Relaxed structures: P21/c SrNb2O6(101) on P63/mmc WSe2(0001)

1 cell of SrNb2O6(101) on 8 of WSe2(0001), with [010] along [1-100]; the film is strained by +2.3% and −2.0% in the plane and −0.1% along its normal. The learned potential PET-MAD placed the film on the substrate, for up to three pairs of terminations. DFT then relaxed up to 6 Å on each side of the interface, with the rest of the substrate held and the rest of the film rigid, and the same atoms of each slab alone.

The interface (24 Nb, 72 O, 64 Se, 12 Sr and 32 W atoms), relaxed in r2SCAN+rVV10:
204
Lattice="0 5.7146 0 -13.1973 0 0 0 0 57.6" pbc="T T F"
Se -11.541 0.946 6.628
Se -8.242 0.946 6.628
Se -4.942 0.946 6.628
Se -1.643 0.946 6.628
Se -13.191 3.803 6.628
Se -9.892 3.803 6.628
Se -6.592 3.803 6.628
Se -3.293 3.803 6.628
W -13.194 1.898 8.291
W -9.894 1.898 8.291
W -6.595 1.898 8.291
W -3.296 1.898 8.291
W -11.544 4.755 8.291
W -8.245 4.755 8.291
W -4.945 4.755 8.291
W -1.646 4.755 8.291
Se -11.544 0.945 9.952
Se -8.245 0.945 9.952
Se -4.945 0.945 9.952
Se -1.646 0.945 9.952
Se -13.193 3.803 9.952
Se -9.894 3.803 9.952
Se -6.595 3.803 9.952
Se -3.296 3.803 9.952
Se -9.898 1.905 13.268
Se -6.599 1.905 13.268
Se -3.299 1.905 13.268
Se 0 1.905 13.268
Se -11.548 4.762 13.268
Se -8.248 4.762 13.268
Se -4.949 4.762 13.268
Se -1.65 4.762 13.268
W -11.548 0.952 14.934
W -8.248 0.952 14.934
W -4.949 0.952 14.934
W -1.65 0.952 14.934
W -9.898 3.81 14.934
W -6.599 3.81 14.934
W -3.299 3.81 14.934
W 0 3.81 14.934
Se -9.898 1.905 16.6
Se -6.599 1.905 16.6
Se -3.299 1.905 16.6
Se 0 1.905 16.6
Se -11.548 4.762 16.6
Se -8.248 4.762 16.6
Se -4.949 4.762 16.6
Se -1.65 4.762 16.6
Se -11.548 0.952 19.809
Se -8.248 0.952 19.809
Se -4.949 0.952 19.809
Se -1.65 0.952 19.809
Se -9.898 3.81 19.809
Se -6.599 3.81 19.809
Se -3.299 3.81 19.809
Se 0 3.81 19.809
W -9.898 1.905 21.476
W -6.599 1.905 21.476
W -3.299 1.905 21.476
W 0 1.905 21.476
W -11.548 4.762 21.476
W -8.248 4.762 21.476
W -4.949 4.762 21.476
W -1.65 4.762 21.476
Se -11.548 0.952 23.142
Se -8.248 0.952 23.142
Se -4.949 0.952 23.142
Se -1.65 0.952 23.142
Se -9.898 3.81 23.142
Se -6.599 3.81 23.142
Se -3.299 3.81 23.142
Se 0 3.81 23.142
Se -13.192 0.004 26.391
Se -11.533 2.869 26.395
Se -8.238 2.87 26.45
Se -4.971 2.865 26.434
Se -1.669 2.864 26.383
Se -9.881 5.713 26.426
Se -3.317 5.712 26.411
Se -6.609 0.012 26.463
W -0.006 1.926 28.036
W -9.908 1.905 28.08
W -6.6 1.917 28.126
W -3.3 1.907 28.068
W -11.547 4.768 28.071
W -8.257 4.769 28.124
W -4.945 4.765 28.1
W -1.648 4.763 28.055
Se -3.27 0 29.74
Se -0.003 0.043 29.698
Se -11.567 2.857 29.725
Se -1.651 2.856 29.717
Se -9.928 0.009 29.764
Se -6.591 0.004 29.79
Se -8.284 2.85 29.771
Se -4.917 2.859 29.759
O -0.092 4.029 32.035
O -6.551 2.853 32.328
O -3.919 1.195 32.633
O -10.448 3.713 32.711
O -8.402 5.703 32.834
Sr -5.023 4.669 33.212
Nb -1.097 4.795 33.246
Nb -7.471 1.653 33.274
O -2.682 3.759 33.287
O -1.218 1.025 33.36
Sr -12.097 2.189 33.689
Nb -2.975 1.825 33.99
Nb -9.515 4.548 33.958
O -8.584 2.674 34.31
O -6.244 0.85 34.393
O -10.686 0.208 34.619
O -0.066 4.359 34.691
O -4.491 2.912 34.977
O -3.617 0.473 35.186
O -10.78 3.492 35.449
O -8.247 4.916 35.724
O -1.827 2.552 35.812
O -12.711 1.015 36.074
Nb -5.295 1.564 36.118
Nb -11.864 4.876 36.17
Sr -9.356 1.618 36.501
O -6.831 2.548 36.596
O -5.664 5.398 36.754
Sr -3.276 4.398 36.895
Nb -0.711 1.992 37.179
Nb -7.267 4.49 37.246
O -12.985 3.853 37.281
O -10.706 5.471 37.516
O -4.277 1.987 37.62
O -1.786 0.554 37.854
O -8.875 3.415 38.192
O -8.069 0.159 38.295
O -1.963 3.015 38.627
O -12.661 1.612 38.863
O -6.244 3.828 38.978
Nb -9.716 4.798 39.217
O -3.943 5.433 39.244
Nb -3.083 1.605 39.266
Sr -0.48 4.846 39.59
O -11.271 3.871 39.758
O -10.102 0.999 39.877
Sr -7.725 2.008 40.042
Nb -5.117 4.464 40.345
Nb -11.648 1.946 40.422
O -4.223 2.596 40.379
O -1.944 0.976 40.643
O -8.698 4.455 40.757
O -6.215 0.166 40.996
O -0.1 3.015 41.338
O -12.504 0.557 41.425
O -6.387 3.408 41.772
O -3.907 4.827 42.008
O -10.663 2.599 42.121
Nb -0.961 1.626 42.342
O -8.382 0.976 42.384
Nb -7.491 4.826 42.422
Sr -4.885 1.573 42.721
O -2.501 2.572 42.887
O -1.334 5.417 43.005
Sr -12.127 4.439 43.172
Nb -9.527 1.966 43.498
O -8.658 3.85 43.523
Nb -2.89 4.493 43.552
O -6.36 5.461 43.785
O -13.136 1.954 43.898
O -10.641 0.554 44.135
O -4.532 3.415 44.472
O -3.726 0.159 44.576
O -10.817 3.015 44.908
O -8.318 1.612 45.144
O -1.901 3.828 45.259
Nb -5.326 4.804 45.524
O -12.809 5.431 45.511
Nb -11.891 1.593 45.587
Sr -9.313 4.895 45.843
O -6.939 3.906 46.015
O -5.769 1.033 46.175
Sr -3.272 1.97 46.267
Nb -7.308 2.033 46.642
Nb -0.748 4.429 46.611
O -13.071 2.584 46.705
O -10.771 0.996 46.928
O -4.364 4.35 47.041
O -1.864 0.088 47.3
O -8.994 3.094 47.53
O -8.099 0.68 47.799
O -1.96 3.353 48.123
O -12.666 4.972 48.235
O -6.393 2.751 48.397
O -4.059 0.862 48.486
Nb -9.634 1.755 48.749
Nb -3.078 4.748 48.816
Sr -0.542 1.447 49.008
O -11.418 2.503 49.286
Nb -5.146 1.951 49.496
Sr -7.6 4.661 49.505
O -9.943 5.558 49.493
Nb -11.494 4.428 49.562
O -4.196 3.584 49.961
O -2.086 5.553 50.031
O -8.795 2.51 50.121
O -6.061 0.852 50.555
O -12.364 4.812 51.004

The strained slab of P21/c SrNb2O6(101) alone (24 Nb, 72 O and 12 Sr atoms), relaxed in r2SCAN+rVV10:
108
Lattice="0 5.7146 0 -13.1973 0 0 0 0 33.6" pbc="T T F"
O -0.258 4.496 7.168
O -6.536 2.739 7.635
O -3.794 1.072 8.07
O -10.511 3.737 8.155
O -8.375 5.685 8.236
Nb -1.11 4.88 8.614
Nb -7.451 1.628 8.679
O -2.663 3.746 8.692
Sr -5.008 4.65 8.682
O -1.177 1.092 8.909
Sr -12.054 2.13 9.18
Nb -2.956 1.848 9.433
Nb -9.51 4.536 9.366
O -8.552 2.7 9.69
O -6.214 0.849 9.806
O -13.127 4.333 9.936
O -10.634 0.218 10.066
O -4.491 2.92 10.394
O -3.616 0.5 10.656
O -10.735 3.481 10.885
O -8.226 4.924 11.14
O -1.823 2.581 11.246
O -12.728 0.993 11.485
Nb -5.279 1.556 11.547
Nb -11.851 4.865 11.562
Sr -9.32 1.605 11.92
O -6.826 2.55 12.011
O -5.66 5.403 12.182
Sr -3.278 4.402 12.33
Nb -0.708 1.99 12.599
O -12.994 3.86 12.658
Nb -7.265 4.486 12.666
O -10.711 5.463 12.925
O -4.278 2.005 13.052
O -1.782 0.559 13.274
O -8.871 3.419 13.611
O -8.065 0.164 13.715
O -1.958 3.02 14.047
O -12.657 1.616 14.283
O -6.24 3.833 14.398
Nb -9.712 4.803 14.636
Nb -3.078 1.61 14.686
O -3.938 5.437 14.663
Sr -0.476 4.851 15.01
O -11.267 3.875 15.177
O -10.098 1.004 15.297
Sr -7.721 2.013 15.462
Nb -11.644 1.951 15.841
O -4.219 2.601 15.799
Nb -5.112 4.469 15.765
O -1.939 0.98 16.062
O -8.694 4.459 16.177
O -6.211 0.171 16.415
O -12.499 0.562 16.845
O -0.096 3.019 16.757
O -6.383 3.412 17.192
O -3.903 4.831 17.428
O -10.659 2.603 17.541
O -8.378 0.981 17.803
Nb -0.957 1.631 17.762
Nb -7.487 4.83 17.842
Sr -4.881 1.577 18.14
O -2.497 2.577 18.307
O -1.33 5.421 18.424
Sr -12.122 4.443 18.592
Nb -9.522 1.971 18.918
O -8.654 3.854 18.943
Nb -2.886 4.498 18.971
O -6.356 5.465 19.205
O -13.132 1.958 19.317
O -10.636 0.559 19.555
O -4.528 3.419 19.892
O -3.722 0.164 19.995
O -10.813 3.02 20.327
O -8.314 1.616 20.564
O -1.897 3.833 20.678
Nb -5.322 4.809 20.943
O -12.804 5.436 20.931
Nb -11.887 1.598 21.007
Sr -9.309 4.9 21.263
O -6.934 3.91 21.434
O -5.764 1.038 21.594
Sr -3.268 1.974 21.687
Nb -0.744 4.434 22.031
Nb -7.304 2.037 22.061
O -13.067 2.589 22.125
O -10.767 1.001 22.347
O -4.36 4.354 22.46
O -1.86 0.093 22.72
O -8.99 3.099 22.95
O -8.095 0.684 23.219
O -1.956 3.358 23.543
O -12.662 4.976 23.654
O -6.389 2.755 23.817
O -4.054 0.866 23.906
Nb -9.63 1.76 24.169
Nb -3.074 4.753 24.235
Sr -0.537 1.452 24.428
O -11.414 2.507 24.706
Nb -5.141 1.955 24.915
Sr -7.596 4.665 24.925
O -9.939 5.563 24.913
Nb -11.49 4.433 24.982
O -4.192 3.589 25.38
O -8.791 2.514 25.54
O -2.081 5.557 25.45
O -6.056 0.857 25.975
O -12.359 4.816 26.424
